Relaxed crystal structures

Na2AlBO4 (I-4), relaxed in r2SCAN:
{"group": "I-4", "cell": {"a": 4.858, "c": 6.969}, "sites": [["B", "2a", 0, 0, 0], ["Al", "2c", 0, 0.5, 0.25], ["Na", "2b", 0, 0, 0.5], ["Na", "2d", 0, 0.5, 0.75], ["O", "8g", 0.1294, 0.2209, 0.1179]]}

NaBO2 (P21/c), relaxed in r2SCAN:
{"group": "P2_1/c", "cell": {"a": 8.289, "b": 4.463, "c": 7.883, "beta": 135.36}, "sites": [["Na", "4e", 0.4543, 0.2448, 0.591], ["B", "4e", 0.1181, 0.6771, 0.3386], ["O", "4e", 0.072, 0.3655, 0.3043], ["O", "4e", 0.3377, 0.7583, 0.5035]]}

Na3Sc(BO3)2 (P-1), relaxed in r2SCAN:
{"group": "P-1", "cell": {"a": 5.067, "b": 5.18, "c": 5.893, "alpha": 94.68, "beta": 102.13, "gamma": 61.12}, "sites": [["Sc", "1a", 0, 0, 0], ["Na", "1b", 0, 0, 0.5], ["Na", "2i", 0.6595, 0.6686, 0.7327], ["B", "2i", 0.6717, 0.6566, 0.2175], ["O", "2i", 0.8325, 0.7833, 0.1592], ["O", "2i", 0.7957, 0.3542, 0.219], ["O", "2i", 0.3888, 0.8282, 0.2785]]}

Na3Al(BO3)2 (P-1), relaxed in r2SCAN:
{"group": "P-1", "cell": {"a": 4.897, "b": 4.963, "c": 5.75, "alpha": 94.62, "beta": 101.5, "gamma": 61.09}, "sites": [["Al", "1a", 0, 0, 0], ["Na", "1b", 0, 0, 0.5], ["Na", "2i", 0.6644, 0.6666, 0.7359], ["B", "2i", 0.6675, 0.6599, 0.197], ["O", "2i", 0.8344, 0.7964, 0.148], ["O", "2i", 0.8, 0.3438, 0.1992], ["O", "2i", 0.3693, 0.8337, 0.2553]]}

Na3Co(BO3)2 (P-1), relaxed in r2SCAN:
{"group": "P-1", "cell": {"a": 4.876, "b": 5.023, "c": 5.794, "alpha": 94.89, "beta": 102.29, "gamma": 63.32}, "sites": [["Co", "1a", 0, 0, 0], ["Na", "1b", 0, 0, 0.5], ["Na", "2i", 0.6704, 0.6601, 0.7256], ["B", "2i", 0.6663, 0.6595, 0.2069], ["O", "2i", 0.831, 0.79, 0.1343], ["O", "2i", 0.7956, 0.3558, 0.2242], ["O", "2i", 0.3867, 0.834, 0.2763]]}

Na3Co(BO3)2 (P-1), relaxed in PBEsol:
{"group": "P-1", "cell": {"a": 4.876, "b": 4.931, "c": 5.753, "alpha": 95.19, "beta": 101.94, "gamma": 61.46}, "sites": [["Co", "1a", 0, 0, 0], ["Na", "1b", 0, 0, 0.5], ["Na", "2i", 0.675, 0.6647, 0.7298], ["B", "2i", 0.6606, 0.6595, 0.1874], ["O", "2i", 0.8559, 0.7693, 0.1458], ["O", "2i", 0.7697, 0.3427, 0.197], ["O", "2i", 0.3696, 0.8486, 0.2579]]}
